Relaxed structures from a DFT study of these cases:
- an O vacancy with added F near the interface of amorphous Al2O3 on amorphous InGaZnO4
- an O vacancy near the interface of amorphous Al2O3 on amorphous InGaZnO4

They can include metastable forms and reference structures, such as a clean host or a free molecule. Learned potentials proposed many of the starting structures, and made any amorphous part.

A periodic cell (Al52FGa20In20O158Zn20, charge -1), relaxed in r2SCAN:
271
Lattice="11 0 0 0 11 0 0 0 25.6374" pbc="T T T"
O 7.579 9.475 0.2
O 0.294 9.908 0.23
Ga 8.287 3.736 0.33
In 2.556 3.918 0.486
O 5.69 7.168 0.642
Zn 6.952 0.25 0.667
Zn 3.579 0.513 0.695
In 9.414 9.085 1.045
Ga 5.68 5.275 1.052
O 8.953 5.321 1.093
In 3.558 7.484 1.092
O 1.375 7.707 1.14
O 5.85 3.213 1.15
In 10.937 6.128 1.183
O 3.828 5.354 1.284
O 3.086 2.184 1.633
O 9.075 2.659 1.63
O 3.35 9.784 1.597
O 0.403 0.963 1.734
Zn 10.978 2.886 1.663
Zn 1.473 9.637 1.851
O 0.926 4.468 2.184
O 5.789 0.297 2.281
O 8.798 10.605 2.428
O 9.634 7.536 2.519
Ga 5.758 2.111 2.561
O 6.376 5.503 2.827
Zn 8.435 5.793 2.968
Ga 10.364 0.296 3.085
O 4.204 7.624 3.096
Ga 2.845 2.012 3.437
O 0.393 9.72 3.494
In 4.275 9.845 3.51
Zn 8.845 2.848 3.555
O 1.008 6.685 3.734
O 7.129 2.066 3.806
O 4.576 2.68 3.882
Zn 4.939 4.643 3.938
Ga 1.313 4.841 4.001
Ga 10.714 7.977 3.961
O 2.883 0.332 4.121
O 6.126 9.211 4.112
In 7.322 10.872 4.058
O 1.583 2.971 4.318
O 9.344 4.54 4.262
Zn 2.814 7.11 4.313
In 5.973 7.196 4.256
O 10.106 1.459 4.482
O 3.18 5.172 4.574
O 7.892 6.843 4.972
O 2.95 8.843 5.137
Zn 1.59 10.21 5.061
Ga 5.867 2.392 5.492
O 6.106 4.304 5.498
O 8.667 10.091 5.483
O 5.998 0.53 5.628
Zn 0.262 2.895 5.749
O 10.603 8.128 5.754
O 0.9 4.896 5.951
In 8.213 4.934 5.95
O 5.007 6.853 6.137
F 7.714 2.366 6.262
In 9.734 0.565 6.444
In 2.888 4.115 6.443
In 8.603 8.211 6.522
O 4.276 2.436 6.637
Zn 0.253 6.535 6.723
O 0.749 10.737 6.716
In 3.822 8.299 6.969
Zn 2.903 0.988 7.089
O 1.681 2.517 7.209
O 10.004 2.57 7.186
O 4.067 10.401 7.343
Zn 5.668 5.443 7.369
O 9.385 6.314 7.363
In 6.35 10.848 7.547
O 1.702 7.706 7.62
O 7 8.821 7.737
O 7.415 4.503 7.838
Ga 0.79 9.33 7.912
O 8.415 0.411 8.098
O 4.038 4.579 8.141
In 8.12 2.582 8.436
O 6.116 1.847 8.624
Ga 4.48 2.738 8.584
O 10.108 9.072 8.672
In 0.328 3 8.837
Zn 8.581 5.537 9.023
O 4.167 8.343 9.072
O 3.388 1.185 9.207
Ga 3.881 10.242 9.244
O 5.932 6.183 9.263
O 1.936 9.777 9.367
O 9.452 3.81 9.628
Zn 2.233 7.649 9.601
In 6.313 8.195 9.63
O 10.969 1.133 9.706
O 5.729 10.37 9.776
In 9.364 10.897 9.927
O 1.77 3.884 10.008
Zn 1.681 0.503 10.193
O 8.327 7.079 10.233
Ga 9.993 7.908 10.168
Ga 4.673 5.306 10.255
O 4.616 3.43 10.404
O 0.495 6.929 10.403
Zn 6.159 1.219 10.525
O 8.095 1.465 10.574
O 3.194 6.421 10.758
Ga 2.958 2.981 11.19
O 9.764 9.382 11.325
In 9.213 2.838 11.649
In 1.283 5.333 11.581
O 2.233 1.405 11.766
O 3.393 9.378 11.826
Zn 7.516 6.251 11.933
O 5.445 5.935 11.978
Ga 4.245 7.511 11.959
O 5.904 8.499 11.967
O 5.27 1.215 12.221
O 10.975 3.705 12.16
O 8.16 4.521 12.391
Zn 5.025 10.329 12.39
O 2.88 4.223 12.524
O 10.156 1.143 12.825
Ga 0.979 1.302 13.092
Ga 9.806 8.918 13.106
O 8.316 7.723 13.216
Ga 2.302 9.128 13.323
Zn 4.394 4.906 13.398
O 0.569 8.265 13.421
O 3.284 7.362 13.499
Ga 5.954 2.038 13.679
O 0.655 5.579 13.667
O 7.803 2.19 13.816
Ga 6.71 8.43 13.756
Al 0.02 3.984 13.906
O 1.533 10.759 13.932
O 5.895 3.844 13.999
Al 7.781 4.057 14.05
O 6.279 10.187 14.066
O 1.025 2.616 14.356
Al 0.683 6.97 14.649
O 9.502 9.916 14.598
In 9.322 1.05 14.796
O 9.497 3.867 14.839
O 7.484 5.572 15.035
O 3.133 9.238 15.104
O 5.758 7.609 15.217
O 4.153 5.698 15.336
Al 3.677 7.513 15.316
O 5.332 1.446 15.368
O 10.236 7.223 15.605
Al 1.965 10.438 15.667
Al 6.205 10.928 15.665
Al 5.849 5.681 15.824
O 2.007 6.777 15.753
O 3.089 3.406 15.858
Al 8.674 6.472 16.036
Al 1.414 2.537 16.115
Al 2.506 5.061 16.114
Al 9.85 8.961 16.063
O 7.847 0.285 16.232
O 2.255 1.006 16.313
O 10.548 1.875 16.439
Al 4.613 2.749 16.414
O 0.718 4.271 16.38
O 8.212 8.222 16.364
O 0.483 9.661 16.384
Al 9.859 3.578 16.674
O 5.763 4.089 16.769
O 5.55 9.753 16.793
Al 6.53 8.213 16.927
O 8.088 2.79 17.221
O 8.932 5.134 17.196
O 3.988 7.677 17.293
O 6.648 6.386 17.368
Al 7.298 4.3 17.619
O 2.742 10.164 17.698
Al 7.919 1.14 17.777
Al 4.213 9.32 17.85
O 4.314 1.919 17.93
O 2.613 5.228 17.884
O 1.549 2.543 18.109
Al 0.996 9.578 18.097
Al 2.647 1.048 18.157
Al 2.771 6.894 18.346
O 10.295 3.484 18.525
Al 1.14 4.326 18.495
O 6.503 0.526 18.649
O 1.393 7.944 18.568
O 10.196 9.081 18.565
Al 10.901 1.789 18.702
O 6.763 8.5 18.71
O 9.339 0.802 18.765
O 0.106 5.751 18.839
O 0.874 0.189 18.86
Al 7.21 6.78 19.14
Al 9.466 5.035 19.217
O 7.472 4.725 19.328
O 8.944 6.824 19.348
Al 10.702 7.425 19.271
Al 5.133 1.501 19.474
O 4.568 9.342 19.636
Al 9.493 10.289 19.665
Al 6.397 9.961 19.793
O 3.355 0.876 19.894
O 3.471 6.763 19.965
O 1.841 4.269 20.302
O 5.958 6.383 20.344
O 6.004 2.791 20.449
O 0.44 1.895 20.491
O 8.005 10.168 20.519
Al 0.98 0.182 20.745
Al 6.16 4.614 20.775
Al 4.858 7.757 20.76
O 5.583 0.342 20.881
O 9.786 4.7 20.946
O 2.075 9.744 20.851
Al 2.944 5.463 21.026
O 0.127 7.456 20.996
Al 3.765 10.458 20.955
O 10.45 10.352 21.102
Al 1.306 3.027 21.449
O 6.217 8.767 21.464
O 4.374 4.557 21.601
Al 6.607 1.65 21.82
Al 0.077 5.769 21.817
Al 1.678 8.159 21.777
O 3.629 8.261 22.021
Al 7.601 9.609 22.145
O 8.274 2.331 22.249
O 1.851 6.274 22.159
O 7.195 4.85 22.289
Al 8.877 4.191 22.389
O 2.692 2.452 22.474
O 1.017 0.432 22.559
O 0.461 3.984 22.642
O 3.875 10.936 22.758
Al 4.142 3.368 22.898
Al 10.618 10.224 22.891
O 6.988 0.092 23.01
O 9.065 9.068 23.002
O 5.619 2.409 23.112
O 9.793 5.934 23.088
Al 2.481 0.862 23.315
O 0.768 8.829 23.279
O 5.026 6.418 23.572
Al 4.145 7.887 23.645
Al 6.582 5.748 23.699
Al 5.352 10.809 23.742
Al 9.28 7.45 23.77
Al 8.721 1.726 23.874
O 10.007 0.528 24.193
O 9.32 3.538 24.2
O 7.577 7.154 24.192
Al 0.101 3.941 24.334
O 5.358 9.106 24.253
O 4.05 3.466 24.665
O 2.826 8.019 24.773
O 2.169 0.549 24.978
Al 5.711 2.639 25.004
Al 1.045 8.375 25.022
O 6.693 4.592 25.076
O 5.198 0.809 25.206
O 7.511 1.948 25.173
O 0.986 5.157 25.218
O 10.262 7.657 25.234
Al 6.558 8.21 25.21
O 0.589 2.582 25.348
Al 0.46 0.744 25.51

A periodic cell (Al52FGa20In20O158Zn20, charge -1), relaxed in r2SCAN:
271
Lattice="11 0 0 0 11 0 0 0 25.6374" pbc="T T T"
O 7.546 9.449 0.221
O 0.264 9.887 0.228
Ga 8.281 3.734 0.296
In 2.527 3.902 0.466
Zn 6.924 0.232 0.688
Zn 3.549 0.495 0.68
O 5.673 7.142 0.671
Ga 5.633 5.239 1.082
O 8.887 5.339 1.052
In 10.893 6.114 1.126
In 3.517 7.459 1.097
O 1.345 7.687 1.101
In 9.39 9.057 1.052
O 5.834 3.198 1.171
O 3.781 5.34 1.286
O 9.118 2.63 1.534
O 3.117 2.171 1.626
O 3.311 9.765 1.583
O 0.402 0.914 1.737
Zn 0.021 2.843 1.695
Zn 1.434 9.58 1.863
O 0.921 4.486 2.099
O 5.774 0.29 2.323
O 8.776 10.576 2.437
O 9.65 7.509 2.523
Ga 5.749 2.115 2.598
O 6.265 5.472 2.883
Zn 8.357 5.82 2.921
Ga 10.367 0.22 3.088
O 4.182 7.634 3.108
Ga 2.808 1.99 3.422
Zn 8.831 2.784 3.43
O 0.398 9.668 3.549
In 4.217 9.834 3.492
O 1.118 6.712 3.668
O 7.132 2.058 3.823
O 4.553 2.678 3.929
Ga 1.307 4.819 3.913
Ga 10.753 7.89 3.99
O 2.884 0.331 4.138
O 1.457 2.904 4.144
O 9.21 4.504 4.087
Zn 4.879 4.671 4.075
In 7.318 10.918 4.116
In 5.957 7.279 4.208
O 6.025 9.332 4.343
O 10.057 1.391 4.459
Zn 2.85 7.101 4.452
O 3.11 5.135 4.752
O 7.828 6.787 4.902
Zn 1.606 10.208 5.119
O 2.99 8.877 5.176
O 8.704 10.027 5.436
Ga 5.568 2.415 5.594
Zn 0.072 2.866 5.613
O 6.139 4.226 5.634
O 0.539 4.791 5.606
O 10.513 7.902 5.788
O 6.369 0.818 5.914
In 8.275 4.783 5.882
O 4.971 6.924 6.086
In 9.7 0.527 6.444
In 8.493 8.157 6.442
O 4.023 2.511 6.681
O 9.349 2.74 6.746
In 2.499 4.278 6.691
Zn 0.029 6.299 6.774
O 0.715 10.727 6.757
In 3.888 8.414 7.048
O 1.327 2.534 7.207
Zn 2.71 1.043 7.269
Zn 5.549 5.512 7.257
O 9.027 6.184 7.339
O 4.068 10.485 7.502
O 1.87 7.894 7.653
F 7.282 4.236 7.833
O 7.011 8.873 7.772
In 6.278 10.88 7.752
O 1.117 5.307 8.059
Ga 0.9 9.389 8.08
O 8.48 0.362 8.161
O 4.058 4.646 8.203
O 6.145 1.939 8.6
In 8.23 2.454 8.569
Ga 4.467 2.8 8.594
O 10.219 9.099 8.82
In 0.314 3.492 8.89
Zn 8.314 5.614 9.098
O 6.165 6.093 9.138
O 3.354 1.405 9.204
Zn 1.941 6.685 9.199
O 4.348 8.334 9.159
O 1.927 10.118 9.435
Ga 3.807 10.151 9.464
O 10.798 1.492 9.633
O 9.33 3.955 9.607
In 6.41 8.197 9.672
O 5.655 10.515 9.918
Zn 1.58 0.933 10.005
In 9.48 10.947 10.034
O 1.852 3.826 10.222
Ga 4.774 5.311 10.155
O 8.333 7.193 10.306
Ga 10.059 7.933 10.294
O 4.743 3.445 10.445
O 0.425 6.788 10.54
Zn 6.103 1.411 10.564
O 8.082 1.506 10.605
O 3.231 6.349 10.63
Ga 3.114 2.951 11.311
O 9.806 9.423 11.422
O 2.251 1.391 11.747
In 9.241 2.864 11.691
O 3.441 9.423 11.736
In 1.349 5.275 11.75
Ga 4.211 7.576 11.769
O 5.494 6.008 11.856
O 5.934 8.531 11.935
Zn 7.58 6.311 12
O 5.192 1.313 12.257
O 10.963 3.711 12.308
Zn 5.1 10.386 12.297
O 8.168 4.556 12.396
O 2.972 4.185 12.659
O 10.142 1.082 12.77
Ga 0.972 1.278 13.03
Ga 9.837 8.969 13.206
Ga 2.336 9.13 13.245
Zn 4.496 5.033 13.323
O 8.337 7.771 13.27
O 3.334 7.382 13.39
O 0.589 8.27 13.443
Ga 5.941 2.1 13.697
Ga 6.698 8.466 13.73
O 7.798 2.201 13.77
O 0.689 5.586 13.758
O 1.553 10.738 13.869
O 5.931 3.915 14.023
O 6.291 10.227 14.032
Al 0.077 3.983 14.092
Al 7.806 4.074 14.05
O 0.993 2.498 14.369
Al 0.686 7.013 14.698
O 9.544 9.946 14.709
In 9.33 1.074 14.783
O 9.464 3.796 14.87
O 7.527 5.595 15.035
O 3.179 9.245 15.042
O 5.764 7.616 15.185
O 4.166 5.712 15.297
Al 3.714 7.524 15.251
O 5.334 1.474 15.368
Al 1.996 10.439 15.588
Al 6.205 10.947 15.639
O 2.053 6.814 15.743
O 10.259 7.249 15.685
O 3.093 3.406 15.845
Al 5.866 5.661 15.779
Al 1.442 2.516 16.101
Al 2.501 5.066 16.053
Al 8.679 6.506 16.064
O 7.831 0.339 16.213
O 0.693 4.258 16.157
Al 9.878 8.987 16.206
O 2.283 0.984 16.3
Al 4.612 2.763 16.415
O 8.207 8.242 16.383
O 0.569 9.645 16.354
O 10.553 1.862 16.505
Al 9.842 3.568 16.686
O 5.764 4.097 16.762
O 5.566 9.76 16.766
Al 6.521 8.207 16.905
O 8.946 5.143 17.204
O 8.088 2.813 17.259
O 6.66 6.377 17.346
O 4.018 7.676 17.284
Al 7.29 4.332 17.616
O 2.798 10.174 17.722
Al 7.903 1.153 17.773
O 2.561 5.222 17.836
Al 4.252 9.314 17.847
O 4.322 1.936 17.93
Al 2.669 1.048 18.14
O 1.569 2.563 18.064
Al 1.071 9.589 18.054
Al 2.774 6.888 18.303
O 10.178 9.089 18.43
O 10.337 3.504 18.507
O 6.496 0.523 18.647
Al 10.898 1.775 18.615
Al 1.166 4.311 18.577
O 1.398 7.951 18.552
O 9.33 0.796 18.745
O 6.732 8.492 18.697
O 0.882 0.186 18.817
O 0.125 5.751 18.843
Al 7.206 6.782 19.132
Al 9.469 5.05 19.19
Al 10.713 7.433 19.23
O 7.47 4.75 19.326
O 8.95 6.846 19.31
Al 5.136 1.511 19.471
O 4.568 9.345 19.642
Al 9.489 10.271 19.613
Al 6.392 9.959 19.788
O 3.354 0.896 19.89
O 3.465 6.742 19.934
O 1.864 4.242 20.311
O 5.954 6.388 20.343
O 0.444 1.893 20.433
O 6.003 2.8 20.445
O 8.011 10.14 20.492
Al 0.977 0.183 20.703
Al 4.846 7.758 20.744
Al 6.158 4.621 20.777
O 2.083 9.75 20.834
O 5.584 0.349 20.877
O 9.77 4.712 20.919
Al 3.767 10.476 20.94
Al 2.943 5.465 21.028
O 0.115 7.476 20.963
O 10.459 10.319 21.045
Al 1.288 2.997 21.445
O 6.204 8.77 21.46
O 4.369 4.558 21.611
Al 6.599 1.654 21.819
Al 0.048 5.784 21.791
Al 1.669 8.163 21.755
O 3.611 8.222 22.01
O 1.817 6.265 22.132
Al 7.593 9.606 22.129
O 8.267 2.325 22.24
O 7.189 4.843 22.29
Al 8.88 4.189 22.376
O 0.996 0.443 22.517
O 2.676 2.445 22.479
O 0.411 3.953 22.615
O 3.867 10.924 22.748
Al 4.13 3.358 22.9
Al 10.607 10.219 22.852
O 6.983 0.084 23.003
O 9.056 9.061 22.977
O 5.603 2.395 23.111
O 9.764 5.939 23.056
Al 2.461 0.842 23.298
O 0.763 8.836 23.257
O 5.01 6.406 23.592
Al 4.129 7.875 23.64
Al 6.563 5.727 23.706
Al 5.345 10.798 23.74
Al 9.248 7.445 23.754
Al 8.7 1.707 23.867
O 9.997 0.515 24.168
O 9.307 3.526 24.19
O 7.554 7.14 24.193
Al 0.093 3.896 24.317
O 5.343 9.092 24.251
O 4.036 3.45 24.667
O 2.811 8.012 24.762
O 2.144 0.504 24.956
Al 5.7 2.629 25.011
Al 1.027 8.372 25.001
O 6.655 4.559 25.073
O 5.185 0.79 25.211
O 7.488 1.931 25.165
O 0.96 5.143 25.164
O 10.237 7.65 25.209
Al 6.529 8.184 25.218
O 0.601 2.552 25.342
Al 0.44 0.714 25.506

A periodic cell (Al52FGa20In20O158Zn20, charge +1), relaxed in HSE06:
271
Lattice="11 0 0 0 11 0 0 0 25.6374" pbc="T T T"
O 7.565 9.445 0.214
O 0.257 9.891 0.213
Ga 8.302 3.748 0.27
In 2.588 3.927 0.456
Zn 6.894 0.21 0.62
O 5.7 7.169 0.645
Zn 3.537 0.521 0.651
In 3.571 7.495 1.041
In 9.398 9.058 1.021
Ga 5.679 5.283 1.055
O 8.986 5.291 1.126
In 10.949 6.116 1.129
O 1.381 7.689 1.101
O 5.808 3.198 1.153
O 3.826 5.373 1.282
O 3.043 2.192 1.629
O 9.081 2.649 1.558
Zn 10.986 2.874 1.577
O 3.336 9.784 1.562
O 0.397 0.948 1.7
Zn 1.462 9.627 1.792
O 0.922 4.445 2.185
O 5.774 0.253 2.288
Ga 5.736 2.068 2.534
O 9.662 7.523 2.511
O 8.801 10.541 2.47
O 6.383 5.515 2.852
Ga 10.365 0.281 3.038
Zn 8.455 5.834 2.959
O 4.29 7.685 3.046
Ga 2.8 1.992 3.421
Zn 8.718 2.854 3.407
In 4.307 9.866 3.423
O 0.412 9.72 3.468
O 1.094 6.722 3.683
O 7.096 2.014 3.785
O 4.552 2.641 3.867
Ga 1.447 4.894 3.909
Ga 10.769 7.97 3.919
Zn 4.994 4.63 3.955
O 2.913 0.317 4.097
In 7.385 10.889 4.113
In 6.002 7.284 4.236
O 9.338 4.434 4.32
Zn 2.901 7.125 4.259
O 6.076 9.326 4.335
O 10.098 1.458 4.426
O 1.66 3.004 4.431
O 3.237 5.187 4.556
O 7.905 6.823 4.914
Zn 1.636 10.134 4.984
O 3.012 8.815 5.131
Zn 10.774 3.272 5.25
Ga 5.612 2.342 5.489
O 6.1 4.135 5.539
O 8.75 10.113 5.533
O 10.626 8.116 5.714
O 0.865 4.928 5.845
O 6.382 0.757 5.851
In 8.105 4.939 5.948
O 5.11 6.841 6.13
In 2.703 3.961 6.317
In 9.892 0.59 6.408
F 8.685 2.705 6.404
In 8.64 8.207 6.486
O 4.005 2.255 6.573
Zn 0.258 6.537 6.699
O 0.927 10.707 6.714
In 3.884 8.266 6.934
Zn 2.767 0.784 7.095
O 0 2.434 7.067
O 9.352 6.292 7.298
O 4.192 10.343 7.302
O 1.412 2.448 7.441
Zn 5.544 5.409 7.434
O 1.732 7.673 7.61
In 6.43 10.807 7.631
O 7.322 4.516 7.846
O 7.142 8.835 7.825
O 3.909 4.438 7.945
Ga 0.851 9.293 7.925
O 8.565 0.578 8.065
In 7.979 2.614 8.503
O 6.04 1.855 8.61
Ga 4.369 2.705 8.556
O 10.171 9.104 8.684
Zn 8.529 5.576 8.971
O 4.216 8.312 9.035
O 3.344 1.141 9.123
Ga 3.93 10.201 9.181
In 0.27 3.072 9.326
O 5.873 6.144 9.313
O 2.01 9.755 9.353
O 9.374 3.796 9.521
Zn 2.286 7.592 9.575
In 6.324 8.155 9.655
O 5.754 10.369 9.748
O 0.02 1.102 9.775
In 9.39 10.914 9.918
O 1.856 3.988 10.093
Zn 1.747 0.446 10.237
O 8.349 7.076 10.227
Ga 10.015 7.928 10.179
O 4.579 3.445 10.374
O 0.513 6.935 10.398
Zn 6.122 1.2 10.543
Ga 4.739 5.306 10.458
O 8.074 1.463 10.563
O 3.238 6.45 10.813
Ga 2.99 3.025 11.292
O 9.75 9.398 11.323
In 1.329 5.419 11.653
O 2.214 1.453 11.772
In 9.084 2.737 11.847
O 3.376 9.393 11.891
Zn 7.583 6.281 11.993
Ga 4.248 7.56 12.015
O 5.898 8.524 11.965
O 10.899 3.7 12.067
O 5.478 5.965 12.082
O 5.249 1.236 12.237
O 8.123 4.511 12.41
Zn 4.976 10.352 12.485
O 2.911 4.287 12.58
O 10.158 1.132 12.881
Ga 0.987 1.29 13.133
Ga 9.798 8.941 13.121
O 8.3 7.764 13.21
O 0.545 8.254 13.433
Ga 2.275 9.11 13.371
Zn 4.4 4.953 13.515
O 3.272 7.349 13.529
O 0.569 5.585 13.632
Ga 5.947 2.041 13.703
O 7.81 2.185 13.766
Al 10.972 3.972 13.842
Ga 6.697 8.448 13.783
O 5.899 3.835 14.033
O 1.532 10.756 13.957
Al 7.754 4.084 14.085
O 6.248 10.202 14.088
O 1.032 2.663 14.322
O 9.494 9.919 14.618
Al 0.633 6.95 14.664
In 9.305 1.036 14.845
O 9.477 3.861 14.817
O 7.47 5.598 15.049
O 3.114 9.231 15.119
O 5.754 7.627 15.232
O 5.326 1.462 15.379
O 4.156 5.716 15.391
Al 3.651 7.513 15.352
O 10.2 7.221 15.624
O 1.979 6.751 15.731
Al 1.966 10.439 15.706
Al 6.178 10.939 15.694
O 3.084 3.42 15.856
Al 5.851 5.711 15.874
Al 1.4 2.553 16.102
Al 2.482 5.059 16.141
Al 8.633 6.493 16.092
Al 9.845 8.96 16.087
O 7.821 0.299 16.235
O 2.244 1.027 16.302
O 10.541 1.888 16.396
Al 4.604 2.771 16.431
O 0.706 4.275 16.383
O 8.198 8.253 16.378
O 0.475 9.659 16.388
Al 9.864 3.585 16.668
O 5.765 4.105 16.791
O 5.529 9.759 16.809
Al 6.524 8.238 16.947
O 8.087 2.781 17.21
O 8.921 5.122 17.198
O 3.956 7.681 17.297
O 6.67 6.414 17.371
Al 7.303 4.278 17.635
O 2.722 10.174 17.672
Al 7.907 1.143 17.787
O 4.3 1.93 17.932
O 2.594 5.233 17.897
Al 4.187 9.323 17.856
O 1.531 2.544 18.105
Al 0.979 9.578 18.102
Al 2.634 1.061 18.152
Al 2.753 6.893 18.363
O 10.286 3.481 18.521
Al 1.125 4.323 18.505
O 10.183 9.077 18.549
O 1.382 7.948 18.576
O 6.49 0.535 18.651
O 9.339 0.8 18.748
Al 10.897 1.793 18.719
O 6.741 8.502 18.725
O 0.096 5.748 18.844
O 0.864 0.189 18.858
Al 9.457 5.036 19.215
Al 7.205 6.784 19.152
O 7.461 4.728 19.332
O 8.937 6.823 19.332
Al 10.691 7.423 19.269
Al 5.116 1.502 19.474
O 4.55 9.347 19.632
Al 9.484 10.287 19.65
Al 6.381 9.969 19.798
O 3.349 0.869 19.881
O 3.474 6.757 19.965
O 1.841 4.266 20.301
O 5.983 2.798 20.448
O 5.958 6.386 20.356
O 0.438 1.89 20.491
O 7.996 10.175 20.505
Al 0.966 0.174 20.739
Al 4.855 7.763 20.748
Al 6.149 4.618 20.781
O 2.063 9.742 20.848
O 5.575 0.35 20.883
O 9.77 4.701 20.94
Al 3.749 10.454 20.945
Al 2.938 5.463 21.027
O 0.112 7.451 20.992
O 10.437 10.342 21.086
Al 1.306 3.023 21.439
O 6.203 8.787 21.456
O 4.366 4.563 21.617
Al 6.597 1.66 21.803
Al 0.068 5.763 21.8
Al 1.665 8.151 21.762
O 3.622 8.257 22.005
O 1.838 6.274 22.146
Al 7.596 9.617 22.128
O 8.259 2.338 22.236
O 7.181 4.843 22.299
Al 8.867 4.189 22.378
O 0.992 0.422 22.55
O 2.68 2.443 22.475
O 0.453 3.981 22.621
O 3.861 10.931 22.745
Al 4.136 3.351 22.886
Al 10.6 10.21 22.869
O 7 0.102 23.007
O 9.052 9.059 22.987
O 5.603 2.385 23.111
O 9.794 5.92 23.083
Al 2.461 0.846 23.292
O 0.749 8.819 23.264
O 5.036 6.445 23.608
Al 4.146 7.907 23.624
Al 6.578 5.747 23.703
Al 9.281 7.443 23.743
Al 5.348 10.823 23.706
Al 8.68 1.697 23.848
O 9.977 0.512 24.172
O 9.309 3.531 24.189
O 7.587 7.143 24.185
O 5.361 9.121 24.238
Al 0.096 3.916 24.303
O 4.056 3.463 24.654
O 2.826 8.034 24.752
O 2.138 0.522 24.951
Al 5.704 2.625 24.997
Al 1.037 8.37 24.992
O 6.698 4.604 25.103
O 5.182 0.798 25.197
O 7.487 1.947 25.159
O 0.994 5.104 25.218
O 10.257 7.638 25.219
Al 6.549 8.195 25.176
O 0.571 2.552 25.306
Al 0.426 0.724 25.461
